Relaxed structures from a DFT study of interstitial H in amorphous Ga-Zn oxide (Ga:Zn = 5:1)

They can include metastable forms and reference structures, such as a clean host or a free molecule. Learned potentials proposed many of the starting structures, and made any amorphous part.

A periodic cell (Ga60HO102Zn12, charge +1), relaxed in r2SCAN:
175
Lattice="12.7669 0 0 0 12.7669 0 0 0 12.7669" pbc="T T T"
O 10.921 3.997 0.148
O 5.439 11.504 0.069
O 7.71 0.42 0.24
O 0.806 5.214 0.198
Ga 3.771 6.979 0.26
O 0.541 2.24 0.409
Ga 5.913 9.771 0.367
Ga 11.835 1.056 0.578
Ga 7.141 2.19 0.645
Ga 1.339 8.971 0.716
Ga 1.364 11.811 0.692
O 2.735 0.305 0.79
O 10.535 6.566 0.917
O 12.138 9.604 0.865
O 4.666 8.531 1.013
O 5.887 4.011 1.051
O 7.624 9.717 1.091
O 2.834 3.11 1.275
O 8.054 6.064 1.323
Zn 8.491 11.738 1.398
Zn 4.484 12.569 1.377
H 12.134 10.247 1.592
O 3.005 6.067 1.686
Ga 1.751 1.623 1.754
O 0.508 7.614 1.768
Ga 11.405 8.002 1.752
Ga 4.522 3.091 1.932
Ga 11.209 3.607 1.939
O 1.805 10.332 1.923
Ga 1.059 5.855 1.994
O 5.302 1.438 2.147
O 0.606 0.089 2.183
O 11.089 1.776 2.173
Ga 6.654 5.295 2.269
O 7.942 2.17 2.379
O 10.026 9.18 2.354
O 12.754 4.29 2.615
Ga 9.598 6.133 2.611
Ga 8.147 8.835 2.678
O 10.064 11.929 2.683
Ga 4.866 8.186 2.831
O 9.816 4.327 2.913
O 5.302 6.411 2.95
O 4.395 11.406 3.047
O 7.211 12.1 2.981
Ga 6.768 1.071 3.285
O 11.239 6.92 3.342
O 6.312 9.146 3.338
Ga 2.834 10.507 3.423
Ga 3.577 5.631 3.471
Ga 10.406 0.726 3.59
O 4.247 3.883 3.599
O 8.406 7.186 3.613
O 1.532 2.052 3.656
Ga 6.037 10.924 3.712
O 6.984 4.26 3.773
O 1.657 5.611 3.804
O 3.404 8.765 3.812
Ga 10.227 10.451 3.807
Ga 8.605 3.294 3.909
Ga 0.865 0.309 3.967
Ga 0.72 3.7 4.26
O 8.583 9.654 4.446
O 1.847 11.636 4.632
O 11.941 0.376 4.659
O 9.173 1.601 4.675
O 11.743 9.706 4.712
Ga 11.699 7.841 4.819
O 6.243 1.722 4.937
Ga 5.537 3.509 4.897
O 11.931 3.079 5.24
O 3.599 6.294 5.259
Ga 8.568 7.943 5.369
O 6.473 11.113 5.493
O 10.021 11.483 5.489
O 9.061 4.13 5.601
Ga 1.736 6.096 5.748
Zn 3.627 8.328 5.738
O 1.568 4.241 5.896
O 0.055 6.953 5.984
O 10.275 7.544 6.025
Ga 8.31 10.969 6.034
Ga 12.085 1.378 6.232
O 4.114 2.51 6.238
O 3.69 10.273 6.152
O 7.312 7.02 6.318
Ga 11.632 10.843 6.344
Ga 10.637 3.742 6.362
O 6.056 4.381 6.412
Ga 2.105 11.137 6.433
Zn 7.839 5.168 6.631
Zn 5.018 5.924 6.614
Zn 8.597 1.347 6.682
Ga 5.552 1.476 6.729
O 1.116 1.573 6.747
Ga 5.239 10.951 6.824
Ga 2.431 2.897 6.854
O 0.689 10.008 6.855
O 8.234 9.301 6.977
O 4.885 7.855 7.134
O 2.295 7.483 7.231
O 12.17 12.449 7.237
O 10.554 1.997 7.299
Ga 11.246 6.787 7.406
O 8.139 12.275 7.389
O 5.064 12.647 7.507
O 11.062 4.991 7.633
Ga 6.618 8.273 7.61
O 7.01 2.054 7.668
O 2.467 12.314 7.772
Ga 0.883 8.495 7.916
O 10.87 10.157 7.927
O 5.994 10.036 8.224
Ga 0.884 0.311 8.318
O 2.463 3.594 8.547
O 4.577 5.671 8.52
Ga 9.309 9.317 8.477
O 8.099 4.872 8.57
Ga 3.63 7.271 8.648
Zn 6.597 3.651 8.684
O 12.263 7.58 8.667
O 9.784 7.546 8.954
Ga 3.961 12.488 9.036
Ga 7.534 11.897 9.091
Ga 10.944 1.531 9.172
O 7.069 7.552 9.233
O 0.014 1.648 9.275
Ga 11.553 11.173 9.345
Zn 10.881 4.512 9.477
Ga 8.437 6.294 9.65
O 0.564 11.631 9.577
Zn 1.006 3.247 9.705
Ga 3.548 4.642 9.653
O 1.568 8.803 9.657
O 8.479 10.384 9.695
O 10.503 12.63 9.832
O 3.452 1.178 9.886
O 2.47 6.207 9.872
O 3.498 10.879 9.851
O 10.01 2.863 9.982
O 4.477 8.266 9.965
Ga 5.17 10.011 9.969
O 5.82 11.85 10.042
O 5.278 3.722 10.219
O 7.865 0.384 10.432
Ga 11.027 7.98 10.444
Ga 1.777 10.491 10.382
O 12.535 4.412 10.503
O 11.428 9.794 10.569
Ga 1.365 7.292 10.797
Ga 5.973 7.396 10.789
Ga 4.286 2.29 10.996
O 10.011 5.593 10.97
O 2.813 3.531 11.213
O 7.477 6.198 11.317
Ga 9.348 0.071 11.443
O 12.378 7.134 11.415
O 6.356 9.226 11.395
Zn 8.453 9.707 11.594
O 9.525 8.131 11.66
Ga 6.37 12.752 11.689
Ga 9.707 3.108 11.796
Zn 6.318 4.606 11.839
O 4.967 6.23 11.895
Ga 11.918 5.349 11.99
O 5.514 1.6 12.164
O 7.944 3.354 12.213
O 1.591 10.41 12.188
Zn 11.318 10.739 12.242
O 10.329 1.389 12.273
O 2.277 7.815 12.342
O 9.45 11.251 12.38
Ga 9.03 6.504 12.454
Ga 1.675 3.645 12.65
O 12.44 12.248 12.672

A periodic cell (Ga60HO102Zn12, charge +1), relaxed in HSE06:
175
Lattice="12.7669 0 0 0 12.7669 0 0 0 12.7669" pbc="T T T"
O 10.935 3.987 0.147
O 5.454 11.509 0.07
O 7.716 0.426 0.229
O 0.804 5.198 0.188
Ga 3.769 6.999 0.263
O 0.556 2.233 0.394
Ga 5.917 9.776 0.37
Ga 11.838 1.073 0.555
Ga 7.155 2.193 0.628
Ga 1.331 8.97 0.724
Ga 1.356 11.808 0.699
O 2.73 0.291 0.796
O 10.52 6.558 0.94
O 12.136 9.601 0.889
O 5.883 4.012 1.046
O 4.669 8.542 1.021
O 7.615 9.72 1.112
O 2.839 3.098 1.268
O 8.046 6.056 1.334
Zn 8.48 11.741 1.405
Zn 4.479 12.559 1.381
H 12.14 10.231 1.621
Ga 1.752 1.614 1.745
O 3.004 6.072 1.673
O 0.496 7.602 1.756
Ga 11.393 7.995 1.753
Ga 4.525 3.086 1.923
Ga 11.209 3.61 1.937
O 1.803 10.326 1.928
Ga 1.059 5.849 1.98
O 0.612 0.086 2.182
O 5.28 1.432 2.155
O 11.092 1.777 2.156
Ga 6.646 5.289 2.265
O 7.92 2.173 2.37
O 10.029 9.183 2.376
O 12.751 4.289 2.614
Ga 9.593 6.129 2.618
Ga 8.153 8.839 2.696
O 10.048 11.93 2.704
Ga 4.875 8.193 2.835
O 9.817 4.324 2.913
O 5.298 6.415 2.933
O 4.399 11.393 3.05
O 7.193 12.109 2.983
Ga 6.75 1.077 3.276
O 11.234 6.925 3.342
O 6.317 9.147 3.349
Ga 2.837 10.505 3.422
Ga 3.582 5.63 3.451
Ga 10.414 0.734 3.577
O 1.532 2.043 3.644
O 4.263 3.891 3.583
O 8.421 7.192 3.62
Ga 6.041 10.923 3.718
O 6.99 4.256 3.761
O 1.671 5.588 3.78
O 3.416 8.772 3.814
Ga 10.224 10.458 3.825
Ga 8.605 3.293 3.904
Ga 0.866 0.304 3.96
Ga 0.722 3.685 4.247
O 8.592 9.643 4.466
O 11.944 0.385 4.646
O 1.854 11.639 4.628
O 9.18 1.606 4.659
O 11.745 9.714 4.721
Ga 11.694 7.86 4.798
O 6.236 1.726 4.931
Ga 5.546 3.512 4.882
O 11.94 3.071 5.24
O 3.593 6.299 5.241
Ga 8.596 7.932 5.381
O 6.479 11.105 5.496
O 10.02 11.467 5.509
O 9.059 4.119 5.601
Ga 1.753 6.078 5.711
Zn 3.623 8.338 5.747
O 1.575 4.233 5.878
O 0.066 6.909 5.913
O 10.307 7.538 6.036
Ga 8.311 10.955 6.053
Ga 12.094 1.373 6.225
O 4.111 2.516 6.238
O 3.693 10.285 6.158
Ga 10.632 3.716 6.348
O 7.344 7.024 6.334
O 6.053 4.393 6.384
Ga 11.63 10.839 6.363
Ga 2.108 11.145 6.428
Zn 7.835 5.159 6.639
Zn 5 5.916 6.611
Zn 8.596 1.335 6.678
Ga 5.545 1.488 6.724
O 1.117 1.573 6.751
Ga 2.428 2.895 6.85
Ga 5.243 10.963 6.822
O 0.697 10.015 6.854
O 8.247 9.297 6.998
O 4.892 7.844 7.123
O 2.29 7.499 7.225
O 12.183 12.45 7.214
O 10.556 1.983 7.293
Ga 11.395 6.72 7.3
O 8.125 12.269 7.394
O 5.05 12.657 7.498
O 11.079 4.966 7.609
Ga 6.619 8.271 7.604
O 7.006 2.062 7.654
O 2.456 12.308 7.782
Ga 0.897 8.523 7.934
O 10.872 10.177 7.951
O 5.981 10.031 8.215
Ga 0.869 0.297 8.313
O 2.45 3.591 8.543
O 4.542 5.663 8.506
Ga 9.326 9.311 8.491
O 8.113 4.882 8.588
Ga 3.626 7.27 8.638
O 12.262 7.586 8.602
Zn 6.641 3.627 8.725
Ga 3.958 12.492 9.033
O 9.763 7.581 9.056
Ga 7.54 11.891 9.099
Ga 10.939 1.527 9.171
O 7.034 7.54 9.228
O 0.004 1.632 9.267
Ga 11.543 11.166 9.385
Zn 10.844 4.535 9.466
Ga 3.527 4.643 9.647
O 0.553 11.623 9.58
Zn 0.979 3.243 9.678
Ga 8.418 6.321 9.653
O 1.551 8.819 9.673
O 8.476 10.381 9.698
O 10.501 12.633 9.841
O 3.488 1.186 9.888
O 2.464 6.218 9.873
O 4.467 8.274 9.95
O 3.497 10.894 9.867
O 10.011 2.864 9.976
Ga 5.165 10.014 9.958
O 5.825 11.845 10.037
O 5.286 3.737 10.22
O 7.861 0.38 10.432
Ga 1.778 10.504 10.395
O 12.515 4.407 10.474
Ga 10.984 7.981 10.506
O 11.411 9.79 10.601
Ga 1.363 7.303 10.798
Ga 5.959 7.412 10.79
Ga 4.304 2.306 10.992
O 10.018 5.59 11.007
O 2.829 3.539 11.213
O 7.48 6.217 11.32
O 12.373 7.119 11.391
O 6.34 9.231 11.396
Ga 9.337 0.079 11.453
Zn 8.452 9.71 11.594
O 9.525 8.142 11.746
Ga 6.367 12.755 11.685
Ga 9.715 3.12 11.789
Zn 6.317 4.625 11.845
O 4.969 6.257 11.903
Ga 11.921 5.331 11.966
O 5.529 1.61 12.158
O 7.955 3.363 12.211
O 1.578 10.411 12.196
O 10.329 1.397 12.261
O 2.268 7.821 12.348
Zn 11.305 10.741 12.279
O 9.44 11.26 12.383
Ga 9.024 6.496 12.473
Ga 1.691 3.641 12.648
O 12.435 12.253 12.682

A periodic cell (Ga60HO102Zn12, charge +1), relaxed in r2SCAN:
175
Lattice="12.7669 0 0 0 12.7669 0 0 0 12.7669" pbc="T T T"
O 5.487 11.526 0.044
O 10.905 3.959 0.149
Ga 3.713 7.03 0.149
O 12.243 12.117 0.1
O 0.773 5.191 0.185
O 7.607 0.523 0.304
H 9.405 8.586 0.268
O 12.016 9.192 0.298
O 0.541 2.199 0.357
Ga 5.907 9.789 0.366
Ga 11.829 1.062 0.595
Ga 7.135 2.291 0.64
Ga 1.239 8.958 0.565
O 2.693 0.253 0.731
Ga 1.281 11.773 0.69
Zn 10.95 10.858 0.84
O 10.549 6.54 0.941
O 5.896 3.963 1.022
O 4.637 8.565 0.96
O 2.826 3.097 1.219
O 7.592 9.721 1.179
Zn 4.444 12.543 1.325
O 8.081 5.981 1.368
Zn 8.276 11.818 1.391
O 3.036 6.072 1.582
Ga 1.767 1.602 1.708
O 0.588 7.634 1.811
Ga 11.511 7.976 1.765
Ga 4.502 3.052 1.899
Ga 11.208 3.623 1.947
Ga 1.106 5.852 1.946
O 1.659 10.284 1.873
O 0.627 0.123 2.191
O 5.213 1.391 2.176
O 11.08 1.793 2.172
O 10.155 9.311 2.178
Ga 6.651 5.243 2.264
O 7.892 2.219 2.393
O 12.743 4.326 2.608
O 10.101 11.93 2.593
Ga 9.644 6.142 2.653
O 5.34 6.433 2.841
Ga 4.848 8.203 2.776
Ga 8.094 8.862 2.755
O 9.837 4.338 2.956
O 4.37 11.325 2.96
O 7.172 12.108 3.018
Ga 6.718 1.09 3.262
Ga 2.767 10.463 3.326
Ga 3.654 5.631 3.363
O 11.252 6.992 3.364
O 6.278 9.128 3.413
O 4.304 3.889 3.545
Ga 10.439 0.726 3.585
O 1.579 2.084 3.623
O 8.486 7.24 3.617
O 1.769 5.524 3.707
Ga 5.987 10.921 3.742
O 7.001 4.299 3.806
O 3.38 8.748 3.76
Ga 10.273 10.482 3.796
Ga 8.604 3.287 3.915
Ga 0.92 0.348 3.965
Ga 0.771 3.728 4.221
O 8.672 9.653 4.412
O 11.982 0.403 4.631
O 9.191 1.585 4.643
O 1.893 11.651 4.572
O 11.764 9.761 4.676
Ga 11.85 7.891 4.823
O 6.273 1.749 4.929
Ga 5.539 3.534 4.91
O 11.974 3.118 5.229
O 3.739 6.306 5.157
Ga 8.737 7.973 5.417
O 10.048 11.545 5.435
O 6.545 11.095 5.496
O 9.057 4.055 5.625
Ga 1.903 6.13 5.612
O 0.532 7.338 5.718
Zn 3.729 8.364 5.694
O 1.601 4.304 5.863
O 10.447 7.502 6.012
O 3.763 10.309 6.085
Ga 8.386 10.998 6.088
Ga 12.135 1.418 6.203
O 4.151 2.555 6.198
Ga 11.704 10.902 6.297
Ga 10.673 3.764 6.353
O 6.095 4.41 6.421
O 7.489 7.035 6.353
Ga 2.167 11.15 6.37
Zn 7.906 5.168 6.645
Zn 5.149 6.024 6.566
Zn 8.608 1.415 6.651
Ga 5.569 1.486 6.703
O 1.175 1.602 6.699
Ga 2.457 2.947 6.807
O 0.738 10.066 6.78
Ga 5.293 10.954 6.811
O 8.411 9.334 7.018
O 5.067 7.932 7.059
O 2.523 7.55 7.188
O 12.221 12.506 7.189
O 10.591 2.012 7.274
O 8.173 12.347 7.377
O 5.075 12.66 7.463
O 10.979 5.002 7.647
Ga 6.786 8.345 7.608
Ga 0.924 8.404 7.614
O 7.002 2.068 7.669
Ga 11.009 6.843 7.658
O 2.486 12.303 7.744
O 10.967 10.219 7.86
O 6.068 10.095 8.226
Ga 0.916 0.311 8.286
O 12.513 7.341 8.436
O 2.499 3.641 8.495
O 4.679 5.724 8.481
Zn 6.511 3.718 8.583
O 8.079 4.851 8.591
Ga 3.741 7.333 8.604
Ga 9.538 9.333 8.644
O 9.71 7.476 8.862
Ga 3.975 12.516 8.998
Ga 10.992 1.534 9.12
Ga 7.525 11.967 9.055
O 0.06 1.655 9.239
O 7.085 7.582 9.255
Ga 11.612 11.138 9.374
Zn 10.896 4.492 9.476
O 1.485 8.852 9.523
Ga 3.582 4.699 9.57
Ga 8.429 6.292 9.621
O 8.404 10.413 9.613
O 0.58 11.639 9.594
Zn 1.071 3.241 9.688
O 3.415 1.215 9.803
O 2.549 6.253 9.806
O 3.538 10.904 9.821
O 10.568 12.624 9.786
Ga 5.216 10.072 9.943
O 10.038 2.83 9.97
O 4.51 8.333 9.955
O 5.821 11.945 10.014
O 5.239 3.754 10.184
O 10.866 9.734 10.312
Ga 1.825 10.469 10.32
O 7.945 0.328 10.494
O 12.543 4.36 10.493
Ga 1.307 7.311 10.566
Ga 5.987 7.437 10.776
Ga 4.234 2.311 10.942
O 10.002 5.56 11.042
O 2.757 3.534 11.155
O 7.503 6.228 11.323
O 12.374 7.061 11.307
O 6.393 9.274 11.395
Zn 8.371 9.872 11.443
Ga 9.511 12.735 11.372
Ga 11.283 8.489 11.491
Ga 6.39 0.06 11.68
Ga 9.711 3.05 11.775
Zn 6.276 4.622 11.768
O 4.984 6.271 11.861
Ga 11.903 5.306 11.952
O 5.468 1.649 12.11
O 9.404 8.243 12.118
O 1.593 10.446 12.127
O 7.969 3.428 12.202
O 2.201 7.805 12.205
O 10.326 1.344 12.275
Ga 9.002 6.223 12.512
O 9.363 11.244 12.464
Ga 1.647 3.634 12.608

A periodic cell (Ga60HO102Zn12, charge +1), relaxed in HSE06:
175
Lattice="12.7669 0 0 0 12.7669 0 0 0 12.7669" pbc="T T T"
O 5.503 11.529 0.049
O 12.244 12.124 0.123
O 10.926 3.953 0.16
O 0.78 5.175 0.193
Ga 3.735 7.045 0.166
O 7.613 0.531 0.292
H 9.416 8.571 0.266
O 12.016 9.184 0.302
O 0.551 2.189 0.359
Ga 5.921 9.793 0.364
Ga 11.828 1.072 0.586
Ga 7.147 2.296 0.631
Ga 1.237 8.961 0.577
O 2.691 0.243 0.739
Ga 1.28 11.771 0.698
Zn 10.948 10.856 0.842
O 5.899 3.963 1.019
O 10.536 6.555 0.955
O 4.658 8.572 0.972
O 2.832 3.083 1.219
O 7.603 9.723 1.175
Zn 4.445 12.537 1.329
O 8.08 5.97 1.357
Zn 8.276 11.83 1.393
O 3.045 6.079 1.581
Ga 1.769 1.591 1.71
O 0.582 7.627 1.807
Ga 11.509 7.977 1.773
Ga 4.508 3.053 1.89
Ga 1.112 5.851 1.94
O 1.671 10.281 1.876
Ga 11.21 3.623 1.955
O 0.641 0.115 2.2
O 5.214 1.395 2.166
O 11.085 1.792 2.168
O 10.168 9.323 2.189
Ga 6.653 5.242 2.26
O 7.885 2.224 2.387
O 12.739 4.324 2.62
Ga 9.643 6.145 2.647
O 10.096 11.933 2.611
O 5.344 6.436 2.841
Ga 4.865 8.208 2.784
Ga 8.11 8.876 2.752
O 9.837 4.342 2.952
O 4.372 11.332 2.973
O 7.162 12.119 3.014
Ga 6.713 1.098 3.252
Ga 2.775 10.466 3.331
Ga 3.659 5.633 3.356
O 11.247 7.004 3.371
O 6.291 9.144 3.397
O 4.318 3.897 3.531
Ga 10.442 0.732 3.581
O 1.575 2.073 3.622
O 8.49 7.249 3.6
O 1.777 5.51 3.687
Ga 5.992 10.927 3.742
O 7.006 4.293 3.795
O 3.402 8.76 3.762
Ga 10.275 10.488 3.81
Ga 8.609 3.289 3.91
Ga 0.917 0.339 3.969
Ga 0.762 3.706 4.217
O 8.678 9.649 4.415
O 11.98 0.415 4.628
O 9.189 1.589 4.633
O 1.891 11.646 4.577
O 11.758 9.76 4.694
Ga 11.854 7.892 4.83
O 6.251 1.745 4.916
Ga 5.542 3.53 4.895
O 3.713 6.312 5.149
O 11.973 3.117 5.244
Ga 8.741 7.97 5.403
O 6.546 11.092 5.495
O 10.043 11.533 5.451
O 9.062 4.053 5.621
Ga 1.883 6.115 5.571
O 0.542 7.334 5.704
Zn 3.711 8.37 5.707
O 1.599 4.295 5.843
O 10.445 7.505 6.008
O 3.76 10.318 6.091
Ga 8.382 10.993 6.099
Ga 12.134 1.417 6.205
O 4.139 2.557 6.194
O 7.503 7.041 6.347
Ga 11.696 10.892 6.315
Ga 10.668 3.759 6.359
O 6.079 4.418 6.396
Ga 2.16 11.144 6.374
Zn 7.887 5.163 6.621
Zn 5.112 6.017 6.558
Zn 8.602 1.409 6.654
Ga 5.549 1.485 6.69
O 1.169 1.599 6.703
Ga 2.447 2.944 6.802
O 0.734 10.063 6.791
Ga 5.29 10.961 6.806
O 5.071 7.926 7.046
O 8.406 9.335 7.022
O 2.524 7.579 7.208
O 12.22 12.503 7.177
O 10.591 2.008 7.279
O 8.156 12.341 7.384
O 5.053 12.662 7.454
O 6.982 2.071 7.646
O 10.973 5.003 7.645
Ga 10.997 6.84 7.649
Ga 6.78 8.345 7.592
Ga 0.928 8.411 7.639
O 2.469 12.293 7.752
O 10.954 10.231 7.88
O 6.055 10.094 8.216
Ga 0.898 0.293 8.283
O 12.488 7.364 8.417
O 2.489 3.642 8.488
O 4.655 5.722 8.466
Zn 6.51 3.708 8.581
O 8.063 4.855 8.576
Ga 3.744 7.336 8.605
Ga 9.532 9.324 8.643
O 9.696 7.466 8.857
Ga 3.964 12.512 8.993
Ga 10.991 1.53 9.126
Ga 7.525 11.951 9.062
O 0.055 1.638 9.236
O 7.063 7.586 9.241
Ga 11.594 11.131 9.401
Zn 10.911 4.497 9.48
O 1.472 8.851 9.549
Ga 3.569 4.698 9.556
Ga 8.395 6.302 9.587
O 8.403 10.401 9.615
O 0.564 11.625 9.596
Zn 1.08 3.21 9.697
O 3.437 1.218 9.796
O 2.561 6.258 9.826
O 3.532 10.911 9.834
O 10.566 12.627 9.802
O 4.513 8.338 9.949
Ga 5.212 10.076 9.934
O 10.051 2.833 9.973
O 5.821 11.938 10.01
O 5.228 3.769 10.182
O 10.863 9.714 10.32
Ga 1.819 10.473 10.33
O 7.939 0.314 10.493
O 12.556 4.346 10.493
Ga 1.336 7.318 10.6
Ga 5.992 7.457 10.778
Ga 4.24 2.317 10.934
O 10.036 5.537 11.075
O 2.75 3.519 11.155
O 7.525 6.235 11.3
O 12.396 7.055 11.315
O 6.392 9.28 11.393
Zn 8.389 9.871 11.447
Ga 9.5 12.751 11.383
Ga 11.295 8.473 11.497
Ga 6.387 0.063 11.677
Ga 9.726 3.072 11.775
Zn 6.283 4.634 11.768
Ga 11.917 5.292 11.944
O 5.012 6.3 11.879
O 5.479 1.657 12.092
O 9.415 8.237 12.118
O 1.58 10.447 12.134
O 7.981 3.434 12.201
O 2.22 7.815 12.229
O 10.328 1.357 12.271
Ga 9.01 6.219 12.507
O 9.367 11.256 12.464
Ga 1.655 3.624 12.614

A periodic cell (Ga60HO102Zn12, charge +1), relaxed in r2SCAN:
175
Lattice="12.7669 0 0 0 12.7669 0 0 0 12.7669" pbc="T T T"
Ga 3.647 7.028 0.094
O 5.633 11.497 0.139
O 12.211 12.112 0.13
O 10.916 3.938 0.16
O 0.755 5.194 0.203
O 7.609 0.622 0.279
O 11.963 9.189 0.314
Ga 5.894 9.717 0.274
O 0.54 2.185 0.354
H 8.278 8.8 0.433
Ga 11.813 1.07 0.589
Ga 1.196 8.946 0.551
O 2.696 0.231 0.72
Ga 7.118 2.359 0.663
Ga 1.264 11.761 0.702
Zn 10.905 10.822 0.799
O 10.563 6.524 0.935
O 4.593 8.567 0.905
O 5.889 3.97 1.034
O 7.588 9.158 1.051
O 2.816 3.095 1.213
Zn 4.459 12.547 1.301
O 8.095 5.984 1.379
Zn 8.448 12.172 1.464
O 3.026 6.095 1.575
Ga 1.773 1.588 1.698
O 0.554 7.643 1.816
Ga 11.463 7.989 1.757
Ga 4.483 3.068 1.909
O 1.658 10.269 1.871
Ga 11.217 3.623 1.956
Ga 1.094 5.87 1.954
O 0.645 0.117 2.201
O 5.203 1.407 2.179
O 11.095 1.794 2.187
O 10.101 9.34 2.236
Ga 6.659 5.263 2.272
O 7.9 2.214 2.409
O 12.742 4.334 2.628
Ga 9.647 6.119 2.648
O 10.106 11.978 2.63
Ga 4.87 8.224 2.716
O 5.349 6.459 2.84
Ga 8.168 8.792 2.814
O 9.845 4.323 2.973
O 4.364 11.371 2.968
O 7.189 12.138 2.99
O 6.322 9.215 3.23
Ga 6.693 1.114 3.275
Ga 2.775 10.472 3.314
Ga 3.653 5.663 3.358
O 11.23 7.015 3.367
O 4.298 3.915 3.548
Ga 10.478 0.763 3.629
O 1.587 2.088 3.622
O 1.771 5.549 3.71
O 8.501 7.183 3.681
O 3.439 8.771 3.745
Ga 5.991 10.957 3.71
O 6.994 4.295 3.805
Ga 10.267 10.499 3.822
Ga 8.602 3.294 3.936
Ga 0.941 0.352 3.974
Ga 0.775 3.726 4.228
O 8.674 9.631 4.455
O 1.902 11.648 4.573
O 12.006 0.397 4.656
O 9.2 1.598 4.665
O 11.763 9.772 4.687
Ga 11.854 7.901 4.822
O 6.268 1.762 4.943
Ga 5.526 3.551 4.918
O 11.977 3.107 5.242
O 3.745 6.311 5.16
Ga 8.77 7.947 5.468
O 6.54 11.077 5.468
O 10.047 11.546 5.458
O 9.057 4.062 5.643
Ga 1.907 6.136 5.615
O 0.529 7.342 5.725
Zn 3.753 8.358 5.683
O 1.604 4.307 5.861
O 10.486 7.504 6.051
O 3.761 10.3 6.086
Ga 8.378 10.986 6.091
Ga 12.149 1.416 6.23
O 4.144 2.563 6.203
Ga 11.711 10.902 6.317
Ga 10.673 3.755 6.365
O 6.087 4.411 6.433
O 7.497 7.023 6.374
Ga 2.168 11.143 6.369
Zn 5.14 6.02 6.597
Zn 8.607 1.418 6.662
Ga 5.561 1.5 6.719
O 1.187 1.599 6.718
Zn 7.899 5.157 6.679
Ga 2.454 2.956 6.822
O 0.738 10.062 6.772
Ga 5.29 10.961 6.793
O 8.42 9.325 7.023
O 5.074 7.929 7.057
O 2.526 7.547 7.173
O 12.223 12.506 7.21
O 10.591 2.005 7.287
O 8.143 12.353 7.356
O 5.069 12.661 7.459
Ga 6.787 8.337 7.612
Ga 0.928 8.403 7.603
O 6.998 2.068 7.688
O 10.997 4.984 7.663
Ga 11.051 6.822 7.69
O 2.48 12.279 7.755
O 11.004 10.194 7.886
O 6.07 10.106 8.208
Ga 0.922 0.305 8.31
O 2.481 3.665 8.501
O 4.667 5.737 8.515
O 12.579 7.286 8.462
Zn 6.524 3.703 8.631
O 8.077 4.848 8.618
Ga 3.7 7.33 8.62
Ga 9.552 9.316 8.63
O 9.738 7.463 8.864
Ga 7.502 11.981 9.039
Ga 3.969 12.509 9.001
Ga 10.992 1.526 9.135
O 0.059 1.658 9.249
O 7.109 7.581 9.25
Ga 11.61 11.124 9.416
Zn 10.884 4.482 9.497
O 1.49 8.861 9.496
Ga 3.562 4.709 9.595
O 8.419 10.443 9.55
O 0.576 11.641 9.616
Zn 1.05 3.26 9.69
Ga 8.45 6.285 9.659
O 3.387 1.223 9.764
O 2.506 6.259 9.807
O 10.569 12.619 9.814
O 4.502 8.335 9.938
Ga 5.216 10.067 9.917
O 3.537 10.91 9.857
O 10.031 2.815 9.981
O 5.808 11.95 10.019
O 5.218 3.738 10.193
Ga 1.819 10.459 10.328
O 10.837 9.75 10.363
O 7.934 0.326 10.488
O 12.533 4.378 10.516
Ga 1.197 7.302 10.499
Ga 5.975 7.417 10.742
Ga 4.2 2.293 10.937
O 9.938 5.5 11.054
O 2.736 3.534 11.158
O 7.448 6.215 11.325
O 12.298 7.068 11.312
O 6.404 9.278 11.325
Zn 8.505 9.838 11.327
Ga 9.493 12.748 11.38
Ga 11.124 8.44 11.55
Ga 6.4 0.065 11.683
Ga 9.688 3.091 11.779
Zn 6.256 4.631 11.756
O 4.929 6.266 11.824
Ga 11.873 5.319 11.983
O 9.319 8.191 12.017
O 5.404 1.603 12.115
O 1.557 10.441 12.131
O 7.937 3.442 12.186
O 2.127 7.793 12.166
O 10.294 1.356 12.297
Ga 8.978 6.355 12.5
O 9.268 11.271 12.521
Ga 1.623 3.64 12.61
